Relaxed structures: Fm-3m K2Se(110) on Fd-3m Si(110)

1 cell of K2Se(110) on 2 of Si(110), with [1-10] along [001]; the film is strained by +0.6% and +0.6% in the plane and −0.5% along its normal. The learned potential PET-MAD placed the film on the substrate, for up to three pairs of terminations. DFT then relaxed up to 6 Å on each side of the interface, with the rest of the substrate held and the rest of the film rigid, and the same atoms of each slab alone.

The interface (4 H, 14 K, 7 Se and 48 Si atoms), relaxed in r2SCAN+rVV10:
73
Lattice="0 5.431 0 -7.6806 0 0 0 0 53.76" pbc="T T F"
H -7.673 2.223 6.618
H -3.832 2.223 6.618
H -5.749 4.58 6.618
H -1.909 4.58 6.618
Si -5.753 0.02 7.833
Si -1.913 0.02 7.833
Si -7.672 1.355 7.835
Si -3.832 1.355 7.835
Si -7.675 2.723 9.734
Si -3.835 2.723 9.734
Si -5.754 4.077 9.733
Si -1.914 4.077 9.733
Si -5.758 0.004 11.648
Si -1.918 0.004 11.648
Si -7.677 1.359 11.646
Si -3.836 1.359 11.646
Si -3.84 2.716 13.561
Si 0 2.716 13.561
Si -5.76 4.073 13.561
Si -1.92 4.073 13.561
Si -5.76 0 15.481
Si -1.92 0 15.481
Si -3.84 1.358 15.481
Si 0 1.358 15.481
Si -3.84 2.716 17.401
Si 0 2.716 17.401
Si -5.76 4.073 17.401
Si -1.92 4.073 17.401
Si -5.76 0 19.321
Si -1.92 0 19.321
Si -3.84 1.358 19.321
Si 0 1.358 19.321
Si -3.84 2.716 21.242
Si 0 2.716 21.242
Si -5.76 4.073 21.242
Si -1.92 4.073 21.242
Si -5.76 0 23.162
Si -1.92 0 23.162
Si -3.84 1.358 23.162
Si 0 1.358 23.162
Si -3.842 2.718 25.112
Si -5.768 4.063 25.054
Si -1.917 4.064 25.055
Si -0.002 2.673 25.165
Si -5.697 5.41 26.959
Si -1.99 5.412 26.96
Si -0.003 1.251 27.137
Si -3.845 1.468 27.133
Si -5.613 3.585 28.373
Si -2.068 3.593 28.38
Si -0.001 2.777 29.012
Si -3.839 2.501 29.376
K -5.651 5.302 31.06
K -2.023 5.3 31.071
Se 0.001 2.343 31.312
K -5.674 2.518 33.839
K -2.007 2.518 33.841
Se -3.841 5.226 33.847
Se 0 2.518 36.492
K -5.76 5.233 36.492
K -1.92 5.233 36.492
K -5.76 2.518 39.18
K -1.92 2.518 39.18
Se -3.84 5.233 39.18
Se 0 2.518 41.867
K -5.76 5.233 41.867
K -1.92 5.233 41.867
K -5.743 2.521 44.503
K -1.942 2.52 44.496
Se -3.844 5.237 44.627
Se -0.008 2.523 47.056
K -5.923 5.239 47.196
K -1.778 5.242 47.204

The strained slab of Fm-3m K2Se(110) alone (14 K and 7 Se atoms), relaxed in r2SCAN+rVV10:
21
Lattice="0 5.431 0 -7.6806 0 0 0 0 30.24" pbc="T T F"
K -5.917 5.24 7.106
K -1.781 5.244 7.097
Se -0.007 2.533 7.241
Se -3.842 5.239 9.68
K -5.74 2.521 9.794
K -1.941 2.52 9.8
Se -7.678 2.518 12.431
K -5.758 5.234 12.431
K -1.917 5.234 12.431
K -5.758 2.518 15.119
K -1.917 2.518 15.119
Se -3.838 5.234 15.119
Se -7.678 2.518 17.806
K -5.758 5.234 17.806
K -1.917 5.234 17.806
K -5.741 2.521 20.441
K -1.939 2.52 20.435
Se -3.842 5.238 20.566
Se -0.006 2.524 22.995
K -5.92 5.239 23.135
K -1.775 5.243 23.143
